Relaxed surfaces of YInO3 (Pnma)

Miller indices refer to the conventional cell with roughly a = 5.8 Å, b = 8.0 Å, c = 5.5 Å. A slab's termination, or an adsorbate's site, needn't be the most stable one. Unless it was free, the lattice is the bulk crystal's, which may come from another functional.

A (121) slab (16 In, 48 O and 16 Y atoms), relaxed in r2SCAN+rVV10 with the first 30 atoms held:
80
Lattice="7.9805 0 0 -0.4741 11.3385 0 0 0 26.2182" pbc="T T F"
Y 0.042 1.754 11.442
Y 3.865 1.629 11.568
O -0.108 9.242 11.627
In 2.114 4.342 11.692
In 6.104 4.342 11.692
In 1.877 10.011 11.692
In 5.867 10.011 11.692
Y 0.362 7.055 11.815
O 3.861 10.78 11.757
Y 4.185 6.93 11.942
O 4.12 4.417 12.46
O 6.349 6.368 12.51
O 1.738 2.508 12.706
O 2.489 8.203 12.68
O 7.166 0.315 12.899
O 1.288 5.57 13.319
O 6.716 3.377 13.512
O 5.492 9.021 13.539
O 1.632 10.855 13.708
O 4.335 1.469 13.758
Y 3.795 10.294 14.276
Y -0.362 10.169 14.403
In 2.351 1.543 14.526
In 6.341 1.543 14.526
O 4.12 6.444 14.461
In 2.114 7.213 14.526
In 6.104 7.213 14.526
Y 4.589 4.256 14.65
O 0.108 7.981 14.591
Y 0.432 4.131 14.776
O 0.822 11.286 7.73
O 5.778 3.574 7.961
O 1.702 5.092 8.086
O 3.959 6.795 8.087
O 5.986 9.188 8.067
Y 3.921 4.594 8.61
O 4.197 0.792 8.848
In 2.094 1.43 8.82
Y 7.737 4.52 8.828
In 2.014 7.056 8.848
In 6.079 1.73 8.89
In 5.793 7.325 8.948
Y -0.087 9.939 8.98
O 0.148 2.343 9.135
Y 4.177 10.005 9.056
O -0.111 7.057 9.385
O 2.112 9.105 9.484
O 6.253 11.203 9.907
O 2.95 3.096 9.99
O 5.471 5.468 9.971
O 4.936 8.454 10.561
O 1.795 0.477 10.731
O 2.433 6.221 10.756
O 5.843 2.372 10.931
O 0.113 4.382 10.982
O 0.361 1.503 15.236
O 2.611 3.513 15.287
O 6.66 5.408 15.487
O 5.548 11.003 15.462
O 3.044 8.77 15.657
O 2.984 0.417 16.247
O 5.505 2.789 16.229
O 1.728 6.021 16.311
O 5.868 8.118 16.734
O 0.111 10.167 16.833
O 0.326 3.542 17.083
Y 3.803 7.219 17.163
Y 0.087 7.284 17.238
In 2.376 4.155 17.329
In 2.188 9.898 17.271
Y 0.718 1.366 17.39
In 6.361 4.455 17.399
O 4.258 5.093 17.371
In 5.966 10.168 17.37
Y 4.534 1.292 17.609
O 6.753 0.793 18.133
O 4.022 10.429 18.131
O 1.995 8.036 18.152
O 2.677 2.311 18.257
O 7.158 5.938 18.489

A (100) slab (8 In, 24 O and 8 Y atoms), relaxed in r2SCAN+rVV10:
40
Lattice="5.4729 0 0 0 8.0683 0 0 0 26.223" pbc="T T F"
O 3.517 4.193 7.964
O 3.517 7.909 7.964
O 0.75 6.051 8.306
Y 2.88 2.017 8.588
In 5.415 4.175 8.818
In 5.415 7.928 8.818
O 4.974 2.017 9.007
Y 2.806 6.051 8.964
O 1.643 0.614 9.874
O 1.643 3.42 9.874
O 4.53 4.604 10.67
O 4.53 7.498 10.67
Y 0.183 2.017 11.25
O 1.947 6.051 11.182
In 2.735 4.084 11.635
In 2.735 8.018 11.635
O 3.504 2.017 11.908
Y 5.373 6.051 12.132
O 1.053 0.595 12.776
O 1.053 3.439 12.776
O 3.789 4.629 13.447
O 3.789 7.473 13.447
Y 2.636 2.017 14.091
O 0.767 6.051 14.315
In 5.471 0.05 14.588
In 5.471 3.984 14.588
O 4.683 2.017 15.041
Y 2.92 6.051 14.973
O 1.793 0.57 15.553
O 1.793 3.464 15.553
O 4.379 4.648 16.349
O 4.379 7.454 16.349
O 2.238 6.051 17.216
Y 0.07 2.017 17.259
In 2.679 0.14 17.405
In 2.679 3.894 17.405
Y 0.144 6.051 17.635
O 3.486 2.017 17.917
O 0.78 0.159 18.259
O 0.78 3.875 18.259

A (001) slab (8 In, 24 O and 8 Y atoms), relaxed in r2SCAN+rVV10:
40
Lattice="5.8083 0 0 0 8.0683 0 0 0 27.4212" pbc="T T F"
O 2.347 6.051 8.711
O 4.913 0.077 8.799
O 4.913 3.957 8.799
Y 0.202 6.051 9.222
Y 0.016 2.017 9.456
O 2.269 2.017 9.594
In 2.964 4.117 9.555
In 2.964 7.985 9.555
O 1.08 4.607 10.677
O 1.08 7.495 10.677
O 5.215 2.017 11.493
O 3.665 4.415 11.508
O 3.665 7.688 11.508
Y 2.326 6.051 12.226
In 5.602 4.067 12.299
In 5.602 8.035 12.299
Y 3.127 2.017 12.545
O 0.191 6.051 13.095
O 1.525 0.666 13.412
O 1.525 3.368 13.412
O 4.429 0.666 14.009
O 4.429 3.368 14.009
O 3.095 6.051 14.327
Y 0.223 2.017 14.876
In 2.697 4.067 15.123
In 2.697 8.035 15.123
Y 5.23 6.051 15.196
O 2.311 2.017 15.928
O 0.761 4.415 15.913
O 0.761 7.688 15.913
O 3.984 4.607 16.744
O 3.984 7.495 16.744
O 5.173 2.017 17.827
In 0.06 4.117 17.866
In 0.06 7.985 17.866
Y 2.92 2.017 17.965
Y 3.106 6.051 18.199
O 2.009 0.077 18.622
O 2.009 3.957 18.622
O 5.251 6.051 18.71

A (120) slab (16 In, 48 O and 16 Y atoms), relaxed in r2SCAN+rVV10 with the first 32 atoms held:
80
Lattice="5.4729 0 0 0 14.1436 0 0 0 27.9754" pbc="T T F"
In 2.736 0.168 11.503
In 2.736 7.24 11.503
O 1.016 1.414 11.646
O 4.692 4.031 11.73
Y 2.858 11.09 11.721
O 3.753 9.055 12.042
O 1.016 7.809 12.62
Y 0.122 5.775 12.941
O 1.956 12.833 12.932
O 3.753 1.307 13.016
In 0 2.553 13.159
In 0 9.625 13.159
O 1.72 3.799 13.303
O 3.517 6.417 13.387
Y 5.351 13.475 13.378
O 4.457 11.441 13.699
O 1.72 10.195 14.277
O 0.781 1.075 14.589
Y 2.615 8.16 14.598
O 4.457 3.693 14.672
In 2.736 4.939 14.816
In 2.736 12.01 14.816
Y 2.858 1.717 15.034
O 1.016 6.184 14.96
O 4.692 8.802 15.043
O 3.753 13.826 15.355
O 1.016 12.58 15.933
O 1.956 3.46 16.245
O 3.753 6.078 16.329
Y 0.122 10.545 16.254
In 0 0.252 16.473
In 0 7.324 16.473
O 1.762 0.936 7.623
O 0.914 5.783 8.045
O 4.03 8.3 8.01
O 1.401 11.241 8.037
Y 2.608 13.164 8.042
In 2.666 2.599 8.285
In 2.593 9.663 8.377
O 4.67 13.404 8.442
Y 2.828 6.374 8.471
O 3.638 4.302 8.711
O 1.031 3.017 9.483
Y 0.141 0.99 9.64
O 1.817 8.144 9.645
In 0.035 4.855 9.665
O 3.855 10.641 9.73
In 0.035 11.938 9.746
O 3.543 1.646 10.03
Y 5.194 8.637 9.994
O 1.681 13.289 9.98
O 4.383 6.637 10.342
O 1.676 5.463 11.004
O 0.809 10.451 11.156
Y 2.612 3.438 11.316
O 4.438 13.025 11.357
O 1.702 8.61 16.619
Y 5.348 4.054 16.659
O 3.546 11.185 16.819
O 4.412 2.029 16.972
O 1.647 0.854 17.633
O 0.806 5.846 17.945
O 4.418 8.346 17.995
Y 2.457 12.998 17.982
In 2.772 9.697 18.23
O 1.119 10.994 18.245
In 2.771 2.637 18.311
Y 2.878 6.502 18.336
O 4.553 13.491 18.33
O 3.767 4.474 18.493
O 0.902 3.19 19.264
Y 0.091 1.118 19.504
O 1.934 8.231 19.534
In 5.329 11.972 19.598
In 5.402 4.893 19.691
O 3.65 1.708 19.931
Y 5.344 8.472 19.933
O 4.137 10.395 19.939
O 1.293 13.335 19.966
O 4.499 6.556 20.352

A (121) slab (24 In, 72 O and 24 Y atoms), relaxed in r2SCAN+rVV10 with the first 42 atoms held:
120
Lattice="7.9805 0 0 -0.4741 11.3385 0 0 0 31.887" pbc="T T F"
O 7.166 0.315 12.899
O 1.288 5.57 13.319
O 6.716 3.377 13.512
O 5.492 9.021 13.539
O 1.632 10.855 13.708
O 4.335 1.469 13.758
Y 3.795 10.294 14.276
Y -0.362 10.169 14.403
In 2.351 1.543 14.526
In 6.341 1.543 14.526
O 4.12 6.444 14.461
In 2.114 7.213 14.526
In 6.104 7.213 14.526
Y 4.589 4.256 14.65
O 0.108 7.981 14.591
Y 0.432 4.131 14.776
O 0.367 1.618 15.294
O 2.596 3.57 15.345
O 6.716 5.404 15.514
O 5.492 11.048 15.54
O 2.939 8.855 15.734
O 5.516 2.772 16.153
O 2.963 0.579 16.347
O 1.738 6.222 16.373
O 5.859 8.057 16.542
O 0.108 10.009 16.593
Y 0.042 7.495 17.111
Y 3.865 7.371 17.237
O 0.367 3.645 17.296
In 2.351 4.414 17.361
In 6.341 4.414 17.361
O 4.335 5.183 17.426
In 2.114 10.083 17.361
In 6.104 10.083 17.361
Y 0.836 1.457 17.484
Y 4.659 1.333 17.611
O 4.12 10.158 18.129
O 6.823 0.771 18.179
O 2.963 2.606 18.348
O 1.738 8.249 18.375
O 7.166 6.056 18.568
O 1.288 11.311 18.988
O 1.271 0.003 7.705
O 5.801 3.605 7.961
O 1.736 5.083 8.068
O 3.988 6.785 8.061
O 5.97 9.233 8.12
Y 3.942 4.607 8.616
In 2.089 1.46 8.8
Y 7.752 4.561 8.81
In 2.042 7.057 8.806
O 4.201 0.835 8.858
In 6.085 1.768 8.9
In 5.785 7.351 8.967
Y -0.083 9.969 8.963
Y 4.169 10.047 9.137
O 0.157 2.387 9.167
O -0.109 6.997 9.298
O 2.114 9.1 9.426
O 6.306 11.267 9.945
O 2.949 3.101 9.989
O 5.453 5.493 10.008
O 4.944 8.448 10.598
O 1.785 0.448 10.701
O 2.451 6.222 10.734
O 5.838 2.401 10.946
O 0.118 4.513 10.983
Y 0.033 1.711 11.415
O -0.108 9.161 11.448
Y 3.837 1.615 11.537
In 1.853 9.963 11.646
O 3.852 10.765 11.614
In 2.133 4.329 11.675
In 6.103 4.374 11.72
Y 0.365 6.946 11.706
In 5.915 10.025 11.697
Y 4.183 6.913 11.983
O 4.103 4.433 12.471
O 6.36 6.392 12.537
O 1.753 2.491 12.666
O 2.493 8.232 12.685
O 5.961 3.395 19.202
O 6.702 9.135 19.221
O 2.095 5.235 19.35
O 4.351 7.194 19.416
Y 4.271 4.714 19.904
In 2.54 1.602 20.19
In 6.602 1.664 20.241
Y 0.109 4.68 20.181
In 2.351 7.252 20.167
In 6.322 7.298 20.212
O 4.603 0.861 20.273
Y 4.618 10.012 20.35
O 0.582 2.465 20.439
Y 0.441 9.915 20.472
O 0.356 7.114 20.904
O 2.617 9.225 20.941
O 6.004 5.404 21.153
O 6.67 11.178 21.186
O 3.511 3.178 21.289
O 2.149 0.359 21.942
O 3.002 6.134 21.879
O 5.506 8.526 21.898
O 6.34 2.527 22.461
O 0.583 4.63 22.589
Y 4.285 1.58 22.75
O 0.317 9.24 22.72
Y 0.557 1.658 22.924
In 2.67 4.276 22.92
In 2.37 9.859 22.987
O 4.253 10.792 23.029
In 6.412 4.57 23.081
Y 0.703 7.066 23.077
In 6.366 10.167 23.087
Y 4.512 7.02 23.271
O 2.485 2.393 23.767
O 4.466 4.842 23.826
O 6.719 6.543 23.819
O 2.653 8.021 23.926
O 7.657 0.285 24.182
